Relaxed surfaces of Y16Zr21N40 (R-3m)

Miller indices refer to the conventional cell with roughly a = 6.6 Å, c = 80.4 Å. A slab's termination, or an adsorbate's site, needn't be the most stable one. Unless it was free, the lattice is the bulk crystal's, which may come from another functional.

A (1 0 -1 10) slab (120 N, 48 Y and 63 Zr atoms), relaxed in PBEsol with the first 77 atoms held:
231
Lattice="6.6076 0 0 0 32.8771 0 0 0 28.1746" pbc="T T F"
N 0 6.438 12.311
Y 1.675 28.07 12.342
Y 4.932 28.07 12.342
N 0 29.756 12.328
N 0 3.341 12.409
N 3.304 3.443 12.427
N 0 9.88 12.435
N 0 13.044 12.407
N 0 16.525 12.386
Zr 1.652 18.099 12.435
Zr 4.956 18.099 12.435
N 0 19.673 12.367
Y 1.652 21.412 12.417
Y 4.956 21.412 12.417
N 0 23.146 12.353
Zr 1.654 24.726 12.4
Zr 4.954 24.726 12.4
N 0 26.299 12.352
N 3.304 26.317 12.436
Zr 1.689 31.371 12.375
Zr 4.919 31.371 12.375
N 0 32.755 12.444
Zr 1.615 4.826 12.496
Zr 4.993 4.826 12.496
N 3.304 6.441 12.543
Y 1.628 8.128 12.529
Y 4.979 8.128 12.529
N 3.304 9.898 12.519
Zr 1.65 11.471 12.471
Zr 4.958 11.471 12.471
N 3.304 13.051 12.518
Y 1.652 14.785 12.454
Y 4.955 14.785 12.454
N 3.304 16.524 12.504
N 3.304 19.673 12.485
N 3.304 23.153 12.464
N 3.304 32.856 12.462
N 3.304 29.759 12.56
Zr 0 1.573 13.668
Zr 3.304 0.117 14.653
N 1.716 5.039 14.668
N 4.892 5.039 14.668
N 1.735 18.101 14.717
N 4.873 18.101 14.717
Y 0 23.072 14.747
N 1.734 24.731 14.679
N 4.873 24.731 14.679
Y 0 26.386 14.729
Zr 3.304 26.384 14.727
Zr 3.304 29.704 14.708
Y 0 29.753 14.706
N 1.817 31.253 14.658
N 4.791 31.253 14.658
Y 3.304 3.32 14.766
Y 0 9.764 14.826
Zr 3.304 9.813 14.824
N 1.72 11.49 14.753
N 4.888 11.49 14.753
Y 0 13.131 14.803
Zr 3.304 13.133 14.805
Y 0 16.445 14.785
Zr 3.304 16.452 14.779
Y 0 19.759 14.766
Zr 3.304 19.759 14.766
N 1.735 21.417 14.815
N 4.873 21.417 14.815
Zr 3.304 23.065 14.753
N 1.72 28.027 14.779
N 4.888 28.027 14.779
N 1.716 1.601 14.864
N 4.892 1.601 14.864
Zr 3.304 6.523 14.879
N 1.817 8.264 14.874
N 4.791 8.264 14.874
N 1.734 14.786 14.853
N 4.873 14.786 14.853
Zr 0 5.067 15.864
N 3.304 3.228 7.5
N 3.304 16.318 7.739
N 3.304 19.832 7.717
N 3.304 22.909 7.709
Y 1.65 24.701 7.705
Y 4.957 24.701 7.705
N 3.304 26.381 7.742
N 0 0.559 7.835
Y 1.68 4.827 7.807
Y 4.928 4.827 7.807
N 3.304 6.682 7.848
N 0 9.744 7.844
N 3.304 9.722 7.783
Y 1.646 11.482 7.787
Y 4.962 11.482 7.787
N 0 13.227 7.828
N 3.304 13.237 7.753
N 0 16.327 7.805
Y 1.647 18.072 7.751
Y 4.96 18.072 7.751
N 0 19.822 7.787
N 0 22.919 7.779
N 0 26.326 7.831
N 0 6.693 7.86
Zr 1.649 14.776 7.926
Zr 4.959 14.776 7.926
Zr 1.65 21.375 7.887
Zr 4.958 21.375 7.887
Zr 1.679 28.095 7.933
Zr 4.929 28.095 7.933
N 3.304 29.409 7.876
Zr 1.744 1.592 7.99
Zr 4.864 1.592 7.99
N 0 3.367 8.011
Zr 1.649 8.19 7.962
Zr 4.959 8.19 7.962
N 0 29.279 7.96
N 3.304 0.172 8.062
Zr 3.304 31.19 8.99
Y 0 0.01 10.042
N 1.576 14.781 10.033
N 5.031 14.781 10.033
N 1.578 21.386 9.995
N 5.03 21.386 9.995
N 1.509 27.886 10.002
N 5.099 27.886 10.002
Zr 0 29.716 9.989
N 1.581 1.785 10.068
N 5.027 1.785 10.068
N 1.59 8.18 10.059
N 5.018 8.18 10.059
N 1.575 11.482 10.129
N 5.033 11.482 10.129
Zr 0 13.091 10.131
Y 3.304 13.105 10.146
Zr 0 16.468 10.116
Y 3.304 16.462 10.131
N 1.572 18.086 10.093
N 5.036 18.086 10.093
Zr 0 19.708 10.096
Y 3.304 19.714 10.11
Zr 0 23.06 10.084
Y 3.304 23.057 10.095
N 1.578 24.685 10.057
N 5.029 24.685 10.057
Zr 0 26.302 10.053
Y 3.304 26.361 10.08
Zr 0 3.246 10.184
N 1.502 4.986 10.161
N 5.106 4.986 10.161
Y 3.304 6.419 10.182
Zr 0 6.487 10.161
Zr 0 9.876 10.163
Y 3.304 9.856 10.177
N 1.577 31.165 10.225
N 5.031 31.165 10.225
Zr 3.304 1.738 11.224
Zr 1.644 1.81 17.048
Zr 4.964 1.81 17.048
N 3.304 6.66 17.044
Zr 1.685 28.033 17.045
Zr 4.923 28.033 17.045
Y 1.651 31.384 16.987
Y 4.957 31.384 16.987
N 3.304 0.188 17.065
N 3.304 3.183 17.066
N 0 3.271 17.07
Zr 1.661 8.073 17.132
Zr 4.947 8.073 17.132
Y 1.672 11.537 17.096
Y 4.936 11.537 17.096
N 3.304 13.237 17.144
Zr 1.687 14.803 17.12
Zr 4.92 14.803 17.12
N 3.304 16.387 17.127
Y 1.677 18.117 17.092
Y 4.93 18.117 17.092
N 3.304 19.844 17.108
Zr 1.687 21.42 17.087
Zr 4.92 21.42 17.087
N 3.304 22.998 17.093
Y 1.677 24.734 17.052
Y 4.931 24.734 17.052
N 3.304 26.459 17.083
N 0 29.645 17.127
N 3.304 29.622 17.083
N 0 0.152 17.215
N 0 6.745 17.157
N 0 9.781 17.176
N 3.304 9.758 17.168
N 0 13.24 17.209
N 0 16.399 17.211
N 0 19.841 17.187
N 0 23.003 17.175
N 0 26.454 17.153
Zr 3.304 4.872 18.343
N 1.481 1.597 19.215
N 5.126 1.597 19.215
Zr 0 3.427 19.18
Zr 0 29.691 19.233
Zr 0 0.119 19.259
N 1.598 8.484 19.276
N 5.01 8.484 19.276
Zr 3.304 9.747 19.279
Zr 0 9.918 19.276
Zr 0 13.199 19.316
Zr 0 16.479 19.313
Zr 0 19.788 19.294
Zr 0 23.074 19.277
Zr 0 26.39 19.256
N 1.551 28.031 19.346
N 5.056 28.031 19.346
Y 3.304 0.274 19.424
N 1.505 4.864 19.359
N 5.103 4.864 19.359
N 1.547 14.813 19.432
N 5.061 14.813 19.432
N 1.552 21.435 19.4
N 5.055 21.435 19.4
Y 3.304 23.073 19.43
N 1.543 24.742 19.44
N 5.065 24.742 19.44
Y 3.304 26.394 19.413
Y 3.304 29.713 19.412
N 1.561 31.273 19.384
N 5.047 31.273 19.384
Y 0 6.523 19.468
N 1.589 11.515 19.464
N 5.019 11.515 19.464
Y 3.304 13.133 19.494
Y 3.304 16.462 19.468
N 1.544 18.119 19.481
N 5.064 18.119 19.481
Y 3.304 19.786 19.45

A (0001) slab (80 N, 32 Y and 42 Zr atoms), relaxed in PBEsol:
154
Lattice="6.6076 0 0 0 11.4448 0 0 0 42.078" pbc="T T F"
Y 0 11.427 7.817
N 0 1.723 9.105
N 1.533 10.568 9.099
N 5.075 10.568 9.099
N 0 7.643 9.243
N 3.304 7.701 9.249
N 3.304 1.879 9.286
N 1.622 4.735 9.255
N 4.986 4.735 9.255
Zr 3.304 9.567 9.945
Zr 0 3.772 9.971
Zr 3.304 3.813 10.035
Zr 1.646 6.665 10.014
Zr 4.962 6.665 10.014
Zr 1.719 0.997 10.227
Zr 4.889 0.997 10.227
Zr 0 9.428 10.212
N 3.304 5.723 11.52
N 1.594 8.587 11.545
N 5.014 8.587 11.545
N 0 0 11.625
N 3.304 0.039 11.553
N 1.697 2.793 11.587
N 4.91 2.793 11.587
N 0 5.807 11.581
Y 1.652 4.767 12.841
Y 4.955 4.767 12.841
Y 3.304 7.628 12.833
Y 0 1.909 12.921
Zr 0 7.599 12.896
Y 1.656 10.486 12.911
Y 4.952 10.486 12.911
Zr 3.304 1.927 12.971
N 1.744 1.001 14.309
N 4.864 1.001 14.309
N 3.304 3.724 14.276
N 1.564 6.729 14.267
N 5.044 6.729 14.267
N 0 9.424 14.302
N 0 3.83 14.369
N 3.304 9.52 14.376
Y 0 0.004 15.637
Zr 3.304 0 15.64
Zr 1.652 2.866 15.631
Zr 4.956 2.866 15.631
Zr 0 5.719 15.612
Y 3.304 5.719 15.601
Zr 1.654 8.58 15.622
Zr 4.953 8.58 15.622
N 3.304 1.912 16.882
N 1.567 4.726 16.941
N 5.04 4.726 16.941
N 0 7.624 16.867
N 3.304 7.721 16.936
N 1.734 10.437 16.944
N 4.874 10.437 16.944
N 0 2.007 16.951
Y 1.651 0.952 18.331
Y 4.956 0.952 18.331
Zr 0 3.815 18.318
Y 3.304 3.818 18.326
Y 1.653 6.675 18.326
Y 4.955 6.675 18.326
Y 0 9.535 18.33
Zr 3.304 9.535 18.327
N 1.569 2.91 19.718
N 5.039 2.91 19.718
N 0 5.628 19.718
N 1.734 8.629 19.72
N 4.874 8.629 19.72
N 3.304 11.35 19.721
N 0 0.003 19.791
N 3.304 5.72 19.784
Zr 0 1.907 21.039
Y 3.304 1.907 21.039
Zr 1.653 4.771 21.039
Zr 4.955 4.771 21.039
Y 0 7.63 21.039
Zr 3.304 7.63 21.039
Zr 1.653 10.489 21.039
Zr 4.955 10.489 21.039
N 0 3.812 22.287
N 3.304 9.54 22.294
N 1.569 0.905 22.36
N 5.039 0.905 22.36
N 3.304 3.91 22.357
N 1.734 6.63 22.358
N 4.874 6.63 22.358
N 0 9.632 22.36
Y 1.651 2.863 23.747
Y 4.956 2.863 23.747
Y 0 5.725 23.748
Zr 0 -0.001 23.76
Zr 3.304 5.725 23.751
Y 1.653 8.584 23.752
Y 4.955 8.584 23.752
Y 3.304 11.442 23.752
N 0 1.808 25.127
N 1.734 4.823 25.134
N 4.874 4.823 25.134
N 3.304 7.538 25.142
N 1.567 10.533 25.137
N 5.04 10.533 25.137
N 3.304 1.902 25.196
N 0 7.635 25.211
Zr 1.652 0.949 26.447
Zr 4.956 0.949 26.447
Y 0 3.811 26.441
Zr 3.304 3.815 26.438
Zr 1.654 6.68 26.456
Zr 4.953 6.68 26.456
Zr 0 9.541 26.466
Y 3.304 9.541 26.477
N 3.304 5.739 27.702
N 0 11.429 27.709
N 3.304 0.091 27.802
N 1.744 2.814 27.769
N 4.864 2.814 27.769
N 0 5.836 27.776
N 1.564 8.53 27.811
N 5.044 8.53 27.811
Zr 3.304 1.888 29.107
Y 0 1.906 29.157
Y 1.656 4.774 29.167
Y 4.952 4.774 29.167
Y 3.304 7.632 29.245
Zr 0 7.66 29.182
Y 1.652 10.493 29.237
Y 4.955 10.493 29.237
N 1.697 1.022 30.491
N 4.91 1.022 30.491
N 0 3.815 30.453
N 3.304 3.775 30.525
N 1.594 6.672 30.533
N 5.014 6.672 30.533
N 0 9.453 30.497
N 3.304 9.537 30.558
Zr 1.719 2.818 31.851
Zr 4.889 2.818 31.851
Zr 0 5.831 31.866
Zr 3.304 0.002 32.043
Zr 0 0.043 32.107
Zr 3.304 5.693 32.133
Zr 1.646 8.595 32.064
Zr 4.962 8.595 32.064
N 3.304 1.936 32.792
N 0 7.617 32.835
N 3.304 7.559 32.829
N 1.622 10.525 32.823
N 4.986 10.525 32.823
N 0 2.092 32.973
N 1.533 4.692 32.979
N 5.075 4.692 32.979
Y 0 3.832 34.261

A (10-17) slab (160 N, 64 Y and 84 Zr atoms), relaxed in PBEsol:
308
Lattice="6.6076 0 0 0 59.8446 0 0 0 25.5421" pbc="T T F"
Y 0 36.324 7.52
Zr 0 6.457 7.789
N 1.447 7.802 8.048
N 5.161 7.802 8.048
N 0 23.12 8.048
N 1.592 37.77 7.972
N 5.015 37.77 7.972
N 3.304 53.078 8.045
Y 3.304 9.229 8.177
N 3.304 25.791 8.156
Zr 3.304 39.156 8.242
Y 0 39.392 8.162
N 0 55.746 8.175
N 3.304 22.719 8.337
N 0 52.678 8.337
Zr 0 9.436 8.44
Zr 1.712 24.17 8.426
Zr 4.895 24.17 8.426
N 1.786 40.907 8.405
N 4.822 40.907 8.405
Zr 1.592 54.127 8.433
Zr 5.016 54.127 8.433
N 1.569 10.953 8.476
N 5.039 10.953 8.476
Y 3.304 12.56 8.728
N 0 25.843 8.701
Y 1.678 27.372 8.705
Y 4.93 27.372 8.705
Y 0 42.558 8.67
N 3.304 55.794 8.725
Y 1.626 57.327 8.738
Y 4.981 57.327 8.738
Zr 3.304 42.445 8.825
Zr 0 12.565 8.916
N 1.574 14.129 9.041
N 5.034 14.129 9.041
N 0 29.149 8.991
N 3.304 29.144 8.986
N 1.728 44.074 8.978
N 4.88 44.074 8.978
N 0 59.089 9.031
N 3.304 59.094 9.041
Zr 3.304 20.912 9.14
Y 0 45.857 9.132
Zr 0 50.865 9.123
Y 3.304 15.899 9.189
Zr 1.645 30.644 9.315
Zr 4.963 30.644 9.315
Zr 3.304 45.659 9.305
Zr 1.65 0.747 9.37
Zr 4.957 0.747 9.37
Zr 0 15.73 9.368
N 1.446 17.28 9.449
N 5.161 17.28 9.449
N 0 32.164 9.445
N 3.304 32.177 9.362
N 1.86 47.219 9.403
N 4.748 47.219 9.403
N 0 2.253 9.451
N 3.304 2.29 9.475
Y 1.66 33.895 9.58
Y 4.948 33.895 9.58
Y 1.681 3.981 9.655
Y 4.926 3.981 9.655
N 0 35.678 9.743
N 0 5.793 9.772
Zr 0 18.865 9.793
Zr 3.304 48.8 9.755
N 3.304 35.636 9.915
N 1.534 20.472 10.043
N 5.073 20.472 10.043
N 1.77 50.41 10.019
N 4.838 50.41 10.019
N 3.304 5.73 10.068
Y 0 22.207 10.143
Zr 1.672 37.176 10.101
Zr 4.935 37.176 10.101
Y 3.304 52.146 10.128
Zr 1.727 7.278 10.256
Zr 4.88 7.278 10.256
N 3.304 38.787 10.292
N 0 38.792 10.427
N 0 8.916 10.457
N 3.304 8.858 10.471
N 1.572 23.999 10.494
N 5.035 23.999 10.494
N 1.732 53.937 10.5
N 4.875 53.937 10.5
Zr 0 25.456 10.839
Y 1.631 40.486 10.755
Y 4.977 40.486 10.755
Y 1.693 10.571 10.854
Y 4.914 10.571 10.854
N 3.304 42.194 10.897
Zr 3.304 55.393 10.856
N 0 12.277 10.977
N 1.505 27.155 11.045
N 5.103 27.155 11.045
N 0 42.2 10.96
N 3.304 12.277 11.05
N 1.799 57.09 11.077
N 4.809 57.09 11.077
Zr 1.697 13.827 11.336
Zr 4.911 13.827 11.336
Y 3.304 28.597 11.267
Zr 0 28.668 11.252
Zr 1.608 43.752 11.264
Zr 5 43.752 11.264
Y 0 58.536 11.311
Zr 3.304 58.602 11.29
N 1.709 0.429 11.436
N 4.898 0.429 11.436
N 0 15.387 11.443
N 1.594 30.341 11.382
N 5.014 30.341 11.382
N 0 45.321 11.412
N 3.304 45.312 11.379
N 3.304 15.393 11.475
Zr 3.304 23.831 11.639
Zr 0 53.763 11.642
Zr 0 32.006 11.731
Y 3.304 31.986 11.746
Y 1.6 47.013 11.714
Y 5.008 47.013 11.714
Y 0 2.08 11.805
Zr 3.304 2.09 11.801
Y 1.705 17.088 11.763
Y 4.903 17.088 11.763
N 0 18.771 11.909
N 1.573 33.611 11.909
N 5.035 33.611 11.909
N 3.304 48.696 11.869
N 1.727 3.698 11.989
N 4.881 3.698 11.989
Zr 0 35.248 12.128
N 0 48.704 12.149
Y 0 5.32 12.224
N 3.304 18.785 12.183
Zr 1.692 20.383 12.214
Zr 4.915 20.383 12.214
Y 3.304 35.217 12.183
Zr 1.613 50.309 12.187
Zr 4.995 50.309 12.187
Zr 3.304 5.299 12.262
N 1.571 36.877 12.354
N 5.037 36.877 12.354
N 0 51.748 12.44
N 1.725 6.96 12.466
N 4.883 6.96 12.466
N 0 21.745 12.468
N 3.304 21.825 12.458
N 3.304 51.666 12.453
Zr 0 38.507 12.727
Y 3.304 38.482 12.707
Y 0 8.595 12.835
Zr 3.304 8.57 12.815
N 0 25.252 13.084
N 3.304 25.332 13.074
N 1.579 40.117 13.077
N 5.028 40.117 13.077
N 3.304 55.174 13.102
N 0 55.255 13.089
N 1.733 10.2 13.188
N 4.875 10.2 13.188
Zr 1.612 26.694 13.328
Zr 4.996 26.694 13.328
Zr 0 41.778 13.28
Y 3.304 41.757 13.318
Zr 3.304 11.829 13.415
Y 0 11.86 13.359
N 0 28.292 13.359
Zr 1.691 56.613 13.355
Zr 4.917 56.613 13.355
N 3.304 58.218 13.393
N 1.731 13.466 13.634
N 4.877 13.466 13.634
N 3.304 28.306 13.633
N 1.577 43.379 13.553
N 5.031 43.379 13.553
Zr 0 44.987 13.741
Y 3.304 44.998 13.737
N 0 58.226 13.673
Y 1.704 0.064 13.828
Y 4.904 0.064 13.828
Y 0 15.091 13.796
Zr 3.304 15.071 13.811
Y 1.599 29.99 13.779
Y 5.009 29.99 13.779
Zr 0 23.246 13.903
Zr 3.304 53.159 13.9
N 3.304 1.756 14.131
N 0 31.684 14.067
N 3.304 31.69 14.099
N 1.595 46.648 14.106
N 5.013 46.648 14.106
N 0 1.765 14.163
N 1.71 16.736 14.16
N 4.898 16.736 14.16
Zr 1.607 33.25 14.207
Zr 5.001 33.25 14.207
Y 3.304 48.386 14.232
Zr 1.696 3.325 14.279
Zr 4.912 3.325 14.279
Zr 3.304 18.41 14.29
Y 0 18.48 14.275
Zr 0 48.32 14.252
N 1.799 19.922 14.497
N 4.809 19.922 14.497
N 0 34.8 14.492
N 1.505 49.831 14.466
N 5.103 49.831 14.466
N 0 4.883 14.645
N 3.304 4.877 14.582
N 3.304 34.801 14.566
Zr 3.304 21.621 14.703
Y 1.611 36.506 14.688
Y 4.997 36.506 14.688
Zr 0 51.529 14.686
Y 1.673 6.591 14.787
Y 4.935 6.591 14.787
N 1.732 23.078 15.048
N 4.876 23.078 15.048
N 1.571 52.985 15.042
N 5.036 52.985 15.042
N 3.304 8.285 15.115
N 0 38.219 15.071
N 3.304 38.161 15.085
N 0 8.29 15.25
Zr 1.577 39.799 15.286
Zr 5.031 39.799 15.286
Zr 1.631 9.901 15.441
Zr 4.976 9.901 15.441
Y 3.304 24.87 15.4
Y 0 54.776 15.414
N 1.77 26.605 15.499
N 4.838 26.605 15.499
N 0 41.347 15.474
N 1.534 56.512 15.523
N 5.073 56.512 15.523
N 0 11.441 15.628
Zr 3.304 28.212 15.75
N 3.304 11.399 15.799
N 3.304 41.284 15.77
Zr 0 58.121 15.787
Y 1.623 43.097 15.887
Y 4.985 43.097 15.887
Y 1.644 13.182 15.962
Y 4.963 13.182 15.962
N 3.304 14.913 16.097
N 1.858 29.797 16.094
N 4.75 29.797 16.094
N 0 44.787 16.067
N 3.304 44.824 16.091
N 1.444 59.703 16.139
N 5.164 59.703 16.139
Zr 0 1.418 16.237
N 0 14.9 16.18
Zr 1.659 16.433 16.227
Zr 4.949 16.433 16.227
Zr 3.304 31.348 16.175
Zr 1.653 46.33 16.172
Zr 4.954 46.33 16.172
Y 3.304 1.22 16.41
Zr 0 26.165 16.403
Y 0 31.178 16.353
Zr 3.304 56.057 16.419
N 1.73 32.948 16.501
N 4.877 32.948 16.501
N 0 47.828 16.501
N 3.304 47.832 16.511
N 1.576 3.003 16.564
N 5.032 3.003 16.564
N 0 17.933 16.556
N 3.304 17.928 16.551
Zr 3.304 34.512 16.627
Zr 0 4.632 16.717
Y 1.626 19.705 16.837
Y 4.981 19.705 16.837
N 3.304 21.234 16.841
Y 0 34.517 16.814
Y 1.678 49.595 16.805
Y 4.93 49.595 16.805
N 0 51.128 16.817
Y 3.304 4.52 16.872
N 1.518 6.17 17.137
N 5.09 6.17 17.137
Zr 1.591 22.907 17.117
Zr 5.016 22.907 17.117
N 1.735 36.124 17.066
N 4.873 36.124 17.066
Zr 3.304 37.641 17.102
Zr 1.712 52.795 17.109
Zr 4.896 52.795 17.109
N 0 24.358 17.205
N 3.304 54.244 17.206
Zr 0 7.921 17.301
Y 3.304 7.686 17.38
N 0 21.286 17.386
Y 0 37.848 17.365
N 3.304 51.175 17.367
N 3.304 23.957 17.494
N 1.857 39.275 17.494
N 4.751 39.275 17.494
N 0 53.844 17.497
N 1.712 9.307 17.57
N 4.896 9.307 17.57
Zr 3.304 40.62 17.753
Y 3.304 10.754 18.022

A (10-17) slab (80 N, 32 Y and 42 Zr atoms), relaxed in PBEsol with the first 63 atoms held:
154
Lattice="6.6076 0 0 -3.3038 29.9223 0 0 0 25.3066" pbc="T T F"
Y 1.652 10.577 10.709
Y 4.956 10.577 10.709
Zr 0 25.408 10.821
N 0 12.299 10.915
N 3.304 12.289 11.026
N -1.487 27.129 11.087
N 1.487 27.129 11.087
Zr 1.654 13.853 11.208
Zr 4.954 13.853 11.208
Y 3.304 28.618 11.274
Zr 0 28.667 11.28
N 0 15.414 11.406
N 1.72 0.411 11.47
N 4.888 0.411 11.47
N 3.304 15.418 11.491
Zr 3.304 23.816 11.567
Y -1.675 17.164 11.671
Y 1.675 17.164 11.671
Y 0 2.025 11.775
Zr 3.304 2.027 11.777
N 0 18.833 11.92
N 1.734 3.652 12.083
N 4.873 3.652 12.083
N 3.304 18.799 12.15
Zr -1.689 20.421 12.218
Zr 1.689 20.421 12.218
Y 0 5.302 12.273
Zr 3.304 5.309 12.269
N 1.735 6.947 12.465
N 4.873 6.947 12.465
N 0 21.776 12.502
N 3.304 21.874 12.536
Y 0 8.577 12.771
Zr 3.304 8.577 12.771
N 0 25.203 13.007
N 3.304 25.301 13.04
N 1.735 10.208 13.077
N 4.873 10.208 13.077
Zr 3.304 11.846 13.273
Y 0 11.853 13.269
Zr -1.615 26.656 13.324
Zr 1.615 26.656 13.324
N 0 28.278 13.392
N 1.734 13.502 13.459
N 4.873 13.502 13.459
N 3.304 28.245 13.622
Y 0 15.13 13.767
Zr 3.304 15.128 13.765
Y -1.628 29.913 13.871
Y 1.628 29.913 13.871
Zr 0 23.261 13.975
N 0 1.741 14.136
N 3.304 1.736 14.051
N -1.72 16.743 14.072
N 1.72 16.743 14.072
Zr 1.654 3.302 14.334
Zr 4.954 3.302 14.334
Zr 3.304 18.41 14.262
Y 0 18.459 14.268
N 3.304 4.866 14.516
N -1.817 19.948 14.455
N 1.817 19.948 14.455
N 0 4.856 14.627
Y 3.304 6.159 7.632
Zr 0 6.319 7.834
N 1.577 7.727 7.942
N 5.031 7.727 7.942
N 0 23.104 8.011
N 3.304 25.792 8.149
Y 3.304 9.349 8.168
Zr 0 9.346 8.321
N 3.304 22.714 8.293
N 1.542 10.99 8.373
N 5.065 10.99 8.373
Zr -1.709 24.167 8.373
Zr 1.709 24.167 8.373
Y 3.304 12.598 8.659
N 0 25.837 8.675
Y -1.677 27.365 8.734
Y 1.677 27.365 8.734
Zr 0 12.538 8.792
N 1.576 14.178 8.954
N 5.032 14.178 8.954
N 0 29.142 9.038
N 3.304 29.138 9.012
Zr 3.304 20.897 9.074
Y 3.304 15.929 9.15
Zr 0 15.767 9.288
Zr 1.654 0.711 9.366
Zr 4.954 0.711 9.366
N -1.443 17.332 9.382
N 1.443 17.332 9.382
N 0 2.221 9.452
N 3.304 2.243 9.509
Y 1.661 3.927 9.676
Y 4.947 3.927 9.676
N 0 5.761 9.847
Zr 0 18.923 9.753
N 3.304 5.73 9.926
N -1.55 20.501 10.028
N 1.55 20.501 10.028
Y 0 22.217 10.115
Zr 1.694 7.297 10.236
Zr 4.914 7.297 10.236
N 0 8.896 10.396
N -1.571 23.98 10.436
N 1.571 23.98 10.436
N 3.304 8.879 10.469
Zr 3.304 21.624 14.714
Y 1.682 6.6 14.787
Y 4.925 6.6 14.787
N 3.304 8.32 15.079
N -1.733 23.078 15.101
N 1.733 23.078 15.101
N 0 8.302 15.153
Y 3.304 24.839 15.413
Zr 1.658 9.924 15.493
Zr 4.95 9.924 15.493
N 3.304 11.486 15.477
N -1.756 26.565 15.517
N 1.756 26.565 15.517
N 0 11.469 15.559
Y 1.657 13.166 15.824
Y 4.951 13.166 15.824
Zr 3.304 28.141 15.784
N 0 14.891 16.118
N 3.304 14.879 16.058
Zr -1.657 16.418 16.175
Zr 1.657 16.418 16.175
N -1.861 29.743 16.163
N 1.861 29.743 16.163
Zr 0 1.376 16.251
Y 3.304 1.208 16.389
N 0 17.917 16.531
N 3.304 17.913 16.508
Zr 0 26.162 16.464
N 1.577 2.98 16.564
N 5.03 2.98 16.564
Zr 0 4.631 16.733
Y -1.626 19.694 16.819
Y 1.626 19.694 16.819
Y 3.304 4.551 16.88
N 3.304 21.216 16.872
N 1.554 6.112 17.096
N 5.054 6.112 17.096
Zr -1.596 22.893 17.16
Zr 1.596 22.893 17.16
N 0 24.346 17.247
Zr 0 7.909 17.257
N 1.57 9.199 17.389
N 5.038 9.199 17.389
N 0 21.26 17.393
Y 3.304 7.879 17.466
N 3.304 23.954 17.521

A (10-14) slab (80 N, 32 Y and 42 Zr atoms), relaxed in PBEsol with the first 70 atoms held:
154
Lattice="6.6076 0 0 0 27.8438 0 0 0 28.2961" pbc="T T F"
N 1.588 1.652 11.879
N 5.019 1.652 11.879
Y 1.675 22.565 11.895
Y 4.932 22.565 11.895
Zr 1.654 8.449 11.963
Zr 4.954 8.449 11.963
N 1.735 15.468 11.997
N 4.873 15.468 11.997
N 3.304 9.953 12.429
N 0 24.159 12.446
N 0 9.922 12.536
Zr 3.304 17.042 12.491
Y 0 17.05 12.488
Zr 0 2.98 12.575
N 3.304 24.083 12.666
Zr 3.304 1.278 13.016
N 1.734 18.636 12.979
N 4.873 18.636 12.979
Zr 1.689 25.665 13.031
Zr 4.919 25.665 13.031
Y 1.652 11.577 13.056
Y 4.956 11.577 13.056
N 1.487 4.623 13.153
N 5.121 4.623 13.153
Zr 0 6.099 13.625
Y 3.304 6.052 13.611
N 3.304 13.239 13.574
Y 0 20.179 13.58
Zr 3.304 20.178 13.578
N 0 26.945 13.559
N 3.304 27.035 13.61
N 0 13.199 13.685
N 1.584 7.703 14.119
N 5.024 7.703 14.119
Zr 1.652 14.706 14.148
Zr 4.956 14.706 14.148
N 1.72 21.709 14.177
N 4.888 21.709 14.177
N 3.304 16.213 14.611
N 0 2.377 14.686
N 3.304 2.467 14.737
Zr 0 9.234 14.718
Y 3.304 9.233 14.716
N 0 16.172 14.722
Zr 3.304 23.313 14.671
Y 0 23.36 14.686
N 1.817 24.789 15.143
N 4.791 24.789 15.143
Y 1.652 17.834 15.24
Y 4.955 17.834 15.24
Zr 0 0.29 15.281
Zr 1.615 3.747 15.265
Zr 4.993 3.747 15.265
N 1.57 10.776 15.317
N 5.038 10.776 15.317
N 0 5.328 15.63
Zr 3.304 26.431 15.721
N 3.304 5.253 15.85
Zr 0 12.37 15.805
Y 3.304 12.362 15.808
N 3.304 19.49 15.76
N 0 19.459 15.867
N 1.569 13.944 16.299
N 5.039 13.944 16.299
Zr 1.65 20.963 16.333
Zr 4.958 20.963 16.333
Y 1.628 6.847 16.401
Y 4.979 6.847 16.401
N 1.716 27.76 16.417
N 4.892 27.76 16.417
N 1.716 3.265 7.794
N 4.891 3.265 7.794
Y 0 4.534 7.953
Zr 3.304 4.465 8.135
N 0 12.009 8.34
N 3.304 11.881 8.423
N 1.739 6.256 8.72
N 4.869 6.256 8.72
Zr 1.658 13.103 8.771
Zr 4.95 13.103 8.771
Y 0 7.646 9.187
N 0 14.758 9.25
Zr 3.304 7.545 9.327
N 3.304 14.708 9.323
N 3.304 0.73 9.449
N 0 0.974 9.364
Zr 1.649 2.148 9.536
Zr 4.959 2.148 9.536
Y 1.652 16.291 9.747
Y 4.956 16.291 9.747
N 1.759 9.174 9.877
N 4.848 9.174 9.877
Zr 3.304 26.757 9.989
N 3.304 3.817 10.091
Zr 3.304 10.72 10.131
Y 0 10.746 10.162
N 0 3.764 10.314
N 0 17.958 10.317
N 3.304 17.909 10.403
Zr 0 24.932 10.443
N 1.724 12.385 10.783
N 4.883 12.385 10.783
Y 1.665 5.175 10.871
Y 4.942 5.175 10.871
N 1.532 26.097 10.875
N 5.075 26.097 10.875
Zr 1.649 19.376 10.987
Zr 4.959 19.376 10.987
N 0 20.83 11.34
Y 0 0.116 11.377
N 0 6.987 11.438
N 3.304 6.957 11.36
Y 0 13.935 11.449
N 3.304 20.851 11.388
Zr 3.304 13.96 11.457
Zr 0 15.596 16.847
Y 3.304 1.449 16.927
N 0 8.537 16.909
N 3.304 8.553 16.95
Y 3.304 15.524 16.911
N 0 22.432 16.944
N 3.304 22.414 16.866
Zr 1.648 10.005 17.299
Zr 4.959 10.005 17.299
N 1.774 3.308 17.423
N 4.834 3.308 17.423
N 1.533 17.084 17.448
N 5.075 17.084 17.448
Y 1.64 24.217 17.429
Y 4.967 24.217 17.429
Zr 3.304 4.48 17.85
N 0 11.492 17.92
Zr 0 18.686 17.85
N 3.304 11.464 18.008
Y 3.304 18.621 17.969
N 3.304 25.63 17.981
N 0 25.57 18.205
Zr 0 2.629 18.291
N 1.559 20.161 18.437
N 5.049 20.161 18.437
Y 1.639 12.971 18.506
Y 4.969 12.971 18.506
Zr 1.655 27.244 18.763
Zr 4.952 27.244 18.763
N 3.304 0.573 18.934
N 0 0.816 18.855
Zr 0 21.82 18.97
Y 3.304 21.724 19.091
N 1.56 23.117 19.578
N 5.048 23.117 19.578
Zr 0 24.916 20.159
Y 3.304 24.846 20.339
N 1.588 26.116 20.501
N 5.02 26.116 20.501
